Relaxed surfaces of Y4N3 (C2/m)

Miller indices refer to the conventional cell with roughly a = 11.5 Å, b = 3.5 Å, c = 6.0 Å, beta = 100.0°. A slab's termination, or an adsorbate's site, needn't be the most stable one. Unless it was free, the lattice is the bulk crystal's, which may come from another functional.

A (31-1) slab (15 N and 20 Y atoms), relaxed in r2SCAN:
35
Lattice="6.9799 0 0 3.4444 6.9651 0 0 0 25.3843" pbc="T T F"
Y 6.867 0.07 7.608
N 1.702 1.787 7.832
Y 7.04 3.417 7.836
Y 3.354 3.459 7.837
N 8.728 5.249 7.845
Y 3.53 0.059 7.874
N 5.243 1.684 7.867
N 3.487 0.005 10.173
Y 5.165 1.818 10.165
N 3.461 3.473 10.185
N 6.945 3.497 10.17
Y 8.639 5.216 10.224
Y 1.752 1.751 10.264
Y 5.274 5.169 10.302
Y 3.402 3.546 12.586
N 1.747 1.735 12.692
Y 7.02 3.503 12.709
N 5.21 5.23 12.67
N 8.709 5.206 12.714
Y 6.898 6.933 12.675
Y 3.537 6.89 12.799
Y 1.742 1.72 15.12
Y 8.644 5.266 15.082
Y 5.309 1.652 15.219
N 6.987 3.465 15.212
Y 5.279 5.219 15.16
N 6.973 6.939 15.214
N 3.478 6.962 15.2
Y 0.14 0.011 17.547
Y 3.435 0.053 17.548
N 5.231 1.786 17.518
Y 6.944 3.411 17.51
N 5.19 5.186 17.539
N 1.792 1.683 17.552
Y 3.607 3.4 17.776

A (001) slab (9 N and 12 Y atoms), relaxed in r2SCAN:
21
Lattice="3.4878 0 0 1.7439 5.8003 0 0 0 31.5144" pbc="T T F"
Y 1.744 1.726 7.742
N 3.488 3.029 8.465
Y 1.744 4.704 9.087
N 1.744 0.528 9.743
Y 3.488 2.094 10.558
N 1.744 3.749 11.3
Y 3.488 5.177 11.968
Y 1.744 2.811 13.611
N 3.488 4.261 14.263
Y 3.488 0.081 15.067
N 1.744 1.663 15.757
Y 3.488 3.245 16.448
N 1.744 4.866 17.252
Y 1.744 0.515 17.903
Y 1.744 3.95 19.546
N 3.488 5.377 20.215
Y 3.488 1.232 20.956
N 1.744 2.798 21.771
Y 3.488 4.423 22.427
N 3.488 0.297 23.049
Y 1.744 1.6 23.772

A (101) slab (15 N and 20 Y atoms), relaxed in r2SCAN:
35
Lattice="3.4878 0 0 0 14.0303 0 0 0 25.2281" pbc="T T F"
Y 0 6.951 7.671
Y 0 10.3 7.731
Y 0 0.264 7.764
N 1.744 1.828 7.843
N 1.744 5.345 7.85
N 1.744 8.759 7.782
Y 0 3.596 7.853
N 0 0.042 10.07
N 0 10.487 10.069
Y 1.744 12.326 10.125
Y 1.744 1.78 10.175
N 0 3.59 10.18
Y 1.744 5.191 10.229
Y 1.744 8.889 10.19
Y 0 10.525 12.508
N 1.744 12.328 12.541
Y 0 13.901 12.545
N 1.744 8.805 12.614
Y 0 3.709 12.683
N 1.744 5.283 12.687
Y 0 7.085 12.72
Y 1.744 8.722 15.038
Y 1.744 12.419 14.999
N 0 14.02 15.048
Y 1.744 1.801 15.054
Y 1.744 5.285 15.103
N 0 3.539 15.158
N 0 7.124 15.159
N 1.744 1.752 17.385
N 1.744 8.851 17.446
N 1.744 12.266 17.378
Y 0 14.015 17.375
Y 0 3.316 17.464
Y 0 7.311 17.497
Y 0 10.66 17.557

A (201) slab (12 N and 16 Y atoms), relaxed in r2SCAN:
28
Lattice="3.4878 0 0 1.7439 9.1137 0 0 0 29.4279" pbc="T T F"
Y 1.744 7.507 7.725
N 3.488 6.063 8.184
Y 1.744 4.278 8.544
N 3.488 2.804 9.152
Y 1.744 1.087 9.474
N 1.744 8.385 9.909
Y 3.488 6.849 10.454
Y 3.488 3.203 11.452
N 1.744 1.655 11.835
Y 1.744 9.038 12.271
N 3.488 7.387 12.824
Y 1.744 5.758 13.34
N 3.488 3.983 13.789
Y 1.744 2.443 14.228
Y 3.488 7.949 15.199
N 1.744 6.409 15.639
Y 3.488 4.633 16.088
N 1.744 3.004 16.604
Y 3.488 1.354 17.157
N 3.488 8.737 17.593
Y 1.744 7.189 17.975
Y 1.744 3.543 18.974
N 3.488 2.006 19.519
Y 1.744 0.191 19.954
N 1.744 7.588 20.276
Y 3.488 6.114 20.884
N 1.744 4.328 21.244
Y 3.488 2.884 21.703

A (20-3) slab (18 N and 24 Y atoms), relaxed in r2SCAN:
42
Lattice="3.4878 0 0 1.7439 17.3423 0 0 0 28.5137" pbc="T T F"
Y 1.744 13.116 7.769
Y 3.488 10.08 8.377
N 3.488 14.137 8.851
N 1.744 11.351 9.293
Y 1.744 1.314 9.7
Y 1.744 15.529 10.007
N 3.488 8.75 10.095
Y 3.488 12.66 10.604
N 3.488 2.286 10.814
Y 1.744 9.661 11.143
N 3.488 16.859 11.179
Y 3.488 6.89 11.468
N 1.744 13.918 11.793
Y 1.744 3.683 11.969
Y 3.488 0.695 12.467
N 1.744 7.919 12.763
Y 3.488 15.032 12.91
N 3.488 4.922 13.163
N 1.744 1.978 13.731
Y 1.744 12.233 13.709
Y 3.488 9.156 14.198
Y 1.744 6.196 14.316
Y 3.488 3.118 14.805
N 3.488 13.373 14.783
N 1.744 10.429 15.35
Y 1.744 0.319 15.604
N 3.488 7.433 15.751
Y 1.744 14.657 16.047
Y 3.488 11.669 16.545
N 3.488 1.434 16.721
Y 1.744 8.462 17.045
N 3.488 15.835 17.334
Y 3.488 5.69 17.371
N 1.744 13.066 17.7
Y 1.744 2.692 17.91
N 1.744 6.602 18.419
Y 1.744 17.165 18.507
Y 3.488 14.038 18.814
N 3.488 4.001 19.221
N 1.744 1.214 19.663
Y 1.744 5.271 20.137
Y 3.488 2.235 20.745

A (51-2) slab (18 N and 24 Y atoms), relaxed in r2SCAN:
42
Lattice="7.7703 0 0 -2.3113 8.9371 0 0 0 25.1873" pbc="T T F"
Y 0.132 7.876 7.753
N 2.231 7.09 8.096
Y 4.527 6.557 8.154
Y 1.577 5.025 8.378
N -0.709 5.88 8.371
N 3.929 4.441 8.796
Y 6.137 3.745 8.985
Y 3.218 2.207 9.478
N 5.447 1.506 9.718
Y -0.02 0.669 9.81
N 0.064 8.837 9.852
Y 2.407 8.223 10.066
N 4.672 7.387 10.336
Y -0.827 6.636 10.635
Y 3.916 5.101 11.131
N 6.205 4.357 11.282
Y 0.767 3.515 11.637
N 3.125 2.823 11.717
Y 5.494 2.165 11.885
N 0.033 1.316 12.143
Y 2.277 0.602 12.366
Y 4.731 8.01 12.821
N -0.795 7.295 13.044
Y 1.514 6.446 13.303
N 3.883 5.789 13.47
Y 6.241 5.096 13.551
N 0.803 4.254 13.906
Y 3.091 3.51 14.056
Y 0.065 1.975 14.552
N 2.336 1.224 14.851
Y 4.6 0.388 15.121
N 4.632 8.711 15.336
Y -0.743 7.942 15.377
N 1.56 7.105 15.469
Y 3.79 6.405 15.709
Y 0.871 4.866 16.202
N 3.079 4.17 16.392
N -0.053 2.732 16.816
Y 5.431 3.586 16.809
Y 2.48 2.055 17.033
N 4.777 1.521 17.091
Y 6.876 0.736 17.435

A (20-1) slab (9 N and 12 Y atoms), relaxed in r2SCAN:
21
Lattice="3.4878 0 0 1.7439 7.572 0 0 0 27.7297" pbc="T T F"
Y 1.744 4.997 7.823
N 1.744 2.892 8.535
Y 1.744 0.587 8.758
N 3.488 5.53 9.245
Y 3.488 3.158 9.898
N 3.488 0.778 10.361
Y 1.744 6.083 10.971
Y 1.744 1.153 12.207
N 3.488 6.404 12.71
Y 3.488 4.023 13.432
N 3.488 1.605 13.865
Y 1.744 6.758 14.297
N 1.744 4.377 15.02
Y 1.744 2.057 15.522
Y 3.488 4.699 16.759
N 3.488 2.432 17.368
Y 3.488 0.051 17.832
N 1.744 5.251 18.485
Y 1.744 2.622 18.972
N 1.744 0.317 19.195
Y 3.488 5.785 19.907

A (10-1) slab (12 N and 16 Y atoms), relaxed in r2SCAN:
28
Lattice="3.4878 0 0 0 12.0583 0 0 0 26.6214" pbc="T T F"
Y 1.744 0.973 7.782
Y 0 9.921 7.887
N 0 1.792 9.006
N 1.744 11.029 8.988
N 0 8.329 9.366
Y 1.744 3.009 10.39
Y 0 6.266 10.433
Y 0 0.05 10.499
Y 1.744 9.051 10.549
N 0 4.071 11.788
N 1.744 1.077 11.863
N 1.744 7.057 11.853
Y 0 2.023 13.137
Y 1.744 5.108 13.12
Y 0 8.067 13.501
Y 1.744 11.153 13.484
N 0 0.04 14.759
N 0 6.118 14.769
N 1.744 9.104 14.833
Y 1.744 1.067 16.122
Y 0 4.124 16.072
Y 1.744 6.91 16.189
Y 0 10.167 16.231
N 1.744 4.847 17.256
N 0 2.146 17.633
N 1.744 11.383 17.615
Y 1.744 3.254 18.735
Y 0 0.144 18.84

A (40-3) slab (18 N and 24 Y atoms), relaxed in r2SCAN:
42
Lattice="3.4878 0 0 1.7439 19.283 0 0 0 27.2605" pbc="T T F"
Y 1.744 16.851 7.888
Y 1.744 0.66 8.21
N 1.744 15.06 9.127
N 3.488 17.792 9.143
N 3.488 1.299 9.523
Y 3.488 9.66 9.645
Y 1.744 12.882 9.913
Y 3.488 15.624 10.403
N 3.488 7.778 10.79
Y 1.744 18.658 10.776
N 1.744 10.516 10.915
Y 1.744 2.339 11.073
N 3.488 13.464 11.419
Y 3.488 5.568 11.518
Y 1.744 8.32 12.062
N 1.744 0.207 12.268
Y 3.488 11.424 12.505
N 3.488 3.163 12.587
N 1.744 6.141 13.09
Y 1.744 14.249 13.211
Y 3.488 17.303 13.603
Y 3.488 0.966 13.658
Y 1.744 4.019 14.05
N 1.744 12.128 14.17
N 3.488 15.106 14.674
Y 3.488 6.844 14.755
N 1.744 18.061 14.993
Y 1.744 9.949 15.199
Y 3.488 12.701 15.743
N 3.488 4.804 15.842
Y 1.744 15.929 16.187
N 1.744 7.752 16.345
N 3.488 10.491 16.47
Y 3.488 18.893 16.484
Y 3.488 2.644 16.858
Y 1.744 5.386 17.348
Y 3.488 8.608 17.616
N 3.488 16.97 17.738
N 3.488 0.476 18.118
N 1.744 3.208 18.134
Y 1.744 17.608 19.051
Y 1.744 1.417 19.373
